Relaxed structures: Im-3m Fe(100) on Pm-3m RbMnF3(100)

4 cells of Fe(100) on 1 of RbMnF3(100), with [010] along [011]; the film is strained by +4.0% and +4.0% in the plane and −4.4% along its normal. The learned potential PET-MAD placed the film on the substrate, for up to three pairs of terminations. DFT then relaxed up to 6 Å on each side of the interface, with the rest of the substrate held and the rest of the film rigid, and the same atoms of each slab alone.

The interface (30 F, 36 Fe, 10 Mn and 10 Rb atoms), relaxed in r2SCAN+rVV10:
86
Lattice="5.9398 0 0 0 5.9398 0 0 0 44.8" pbc="T T F"
F 5.937 0.001 6.914
F 2.97 2.969 6.915
Rb 2.974 0.003 6.969
Rb -0.001 2.969 6.97
F 1.486 1.484 8.895
F 4.454 1.485 8.896
Mn 2.968 2.968 8.876
F 1.483 4.454 8.894
F 4.457 4.453 8.896
Mn 5.939 5.938 8.876
Rb 2.969 0.001 10.916
F 2.97 2.97 10.894
Rb 5.939 2.97 10.918
F 0 5.939 10.893
Mn 0 0 12.896
F 1.485 1.485 12.896
F 4.455 1.485 12.896
Mn 2.97 2.97 12.896
F 1.485 4.455 12.896
F 4.455 4.455 12.896
F 0 0 14.997
Rb 2.97 0 14.997
Rb 0 2.97 14.997
F 2.97 2.97 14.997
Mn 0 0 17.097
F 1.485 1.485 17.097
F 4.455 1.485 17.097
Mn 2.97 2.97 17.097
F 1.485 4.455 17.097
F 4.455 4.455 17.097
F 0 0 19.197
Rb 2.97 0 19.197
Rb 0 2.97 19.197
F 2.97 2.97 19.197
Mn -0.001 0 21.305
F 1.483 1.484 21.283
F 4.455 1.485 21.284
Mn 2.969 2.97 21.306
F 1.483 4.456 21.283
F 4.455 4.457 21.283
Rb 2.969 0.001 23.316
Rb 5.939 2.971 23.316
F 5.939 0.001 23.425
F 2.969 2.971 23.412
F 1.485 1.488 25.29
F 4.452 1.488 25.29
F 1.485 4.455 25.29
F 4.452 4.455 25.29
Mn 5.939 0.001 25.551
Mn 2.969 2.971 25.567
Fe 1.449 1.452 27.399
Fe 4.488 1.452 27.399
Fe 1.449 4.491 27.399
Fe 4.488 4.491 27.399
Fe 2.969 2.971 28.561
Fe 2.968 0.002 28.672
Fe 5.939 0.001 28.657
Fe 5.938 2.971 28.672
Fe 1.486 1.489 30.044
Fe 4.451 1.489 30.044
Fe 1.486 4.454 30.044
Fe 4.451 4.454 30.044
Fe 2.968 0.001 31.402
Fe 5.938 0.001 31.41
Fe 2.968 2.971 31.38
Fe 5.938 2.971 31.402
Fe 1.483 1.486 32.758
Fe 4.453 1.486 32.758
Fe 1.483 4.456 32.758
Fe 4.453 4.456 32.758
Fe 2.968 0.001 34.122
Fe 5.938 0.001 34.122
Fe 2.968 2.971 34.122
Fe 5.938 2.971 34.122
Fe 1.483 1.486 35.486
Fe 4.453 1.486 35.486
Fe 1.483 4.456 35.486
Fe 4.453 4.456 35.486
Fe 2.968 0.001 36.851
Fe 5.938 0.001 36.851
Fe 2.968 2.971 36.851
Fe 5.938 2.971 36.851
Fe 1.483 1.486 38.215
Fe 4.453 1.486 38.215
Fe 1.483 4.456 38.215
Fe 4.453 4.456 38.215

The slab of Pm-3m RbMnF3(100) alone (30 F, 10 Mn and 10 Rb atoms), relaxed in r2SCAN+rVV10:
50
Lattice="5.9398 0 0 0 5.9398 0 0 0 32" pbc="T T F"
F 5.937 0.001 6.808
F 2.97 2.969 6.809
Rb 2.974 0.003 6.863
Rb -0.001 2.969 6.864
F 1.486 1.484 8.789
F 4.454 1.485 8.789
Mn 2.968 2.968 8.769
F 1.483 4.454 8.788
F 4.457 4.453 8.79
Mn 5.939 5.938 8.769
Rb 2.969 0.001 10.81
F 2.97 2.97 10.787
Rb 5.939 2.97 10.811
F 0 5.939 10.787
Mn 0 0 12.79
F 1.485 1.485 12.79
F 4.455 1.485 12.79
Mn 2.97 2.97 12.79
F 1.485 4.455 12.79
F 4.455 4.455 12.79
F 0 0 14.89
Rb 2.97 0 14.89
Rb 0 2.97 14.89
F 2.97 2.97 14.89
Mn 0 0 16.99
F 1.485 1.485 16.99
F 4.455 1.485 16.99
Mn 2.97 2.97 16.99
F 1.485 4.455 16.99
F 4.455 4.455 16.99
F 0 0 19.09
Rb 2.97 0 19.09
Rb 0 2.97 19.09
F 2.97 2.97 19.09
Mn 0 0 21.183
F 1.485 1.484 21.18
F 4.455 1.485 21.183
Mn 2.969 2.969 21.183
F 1.485 4.454 21.184
F 4.455 4.454 21.187
F 0.001 0.003 23.284
F 2.966 2.964 23.284
Rb 5.936 2.973 23.303
Rb 2.974 5.934 23.306
Mn 0.005 0.004 25.345
Mn 2.973 2.971 25.345
F 1.49 1.488 25.382
F 4.453 1.48 25.377
F 1.48 4.451 25.375
F 4.457 4.457 25.37

The strained slab of Im-3m Fe(100) alone (36 Fe atoms), relaxed in r2SCAN+rVV10:
36
Lattice="5.9398 0 0 0 5.9398 0 0 0 24" pbc="T T F"
Fe 1.484 1.495 6.629
Fe 4.454 1.495 6.629
Fe 1.484 4.465 6.629
Fe 4.454 4.465 6.629
Fe 2.969 0.009 7.879
Fe 5.939 0.009 7.879
Fe 2.969 2.979 7.879
Fe 5.939 2.979 7.879
Fe 1.484 1.495 9.281
Fe 4.454 1.495 9.281
Fe 1.484 4.465 9.281
Fe 4.454 4.465 9.281
Fe 2.969 0.01 10.637
Fe 5.939 0.01 10.637
Fe 2.969 2.98 10.637
Fe 5.939 2.98 10.637
Fe 1.484 1.495 12
Fe 4.454 1.495 12
Fe 1.484 4.465 12
Fe 4.454 4.465 12
Fe 2.969 0.01 13.364
Fe 5.939 0.01 13.364
Fe 2.969 2.98 13.364
Fe 5.939 2.98 13.364
Fe 1.484 1.495 14.728
Fe 4.454 1.495 14.728
Fe 1.484 4.465 14.728
Fe 4.454 4.465 14.728
Fe 2.969 0.01 16.093
Fe 5.939 0.01 16.093
Fe 2.969 2.98 16.093
Fe 5.939 2.98 16.093
Fe 1.484 1.495 17.457
Fe 4.454 1.495 17.457
Fe 1.484 4.465 17.457
Fe 4.454 4.465 17.457
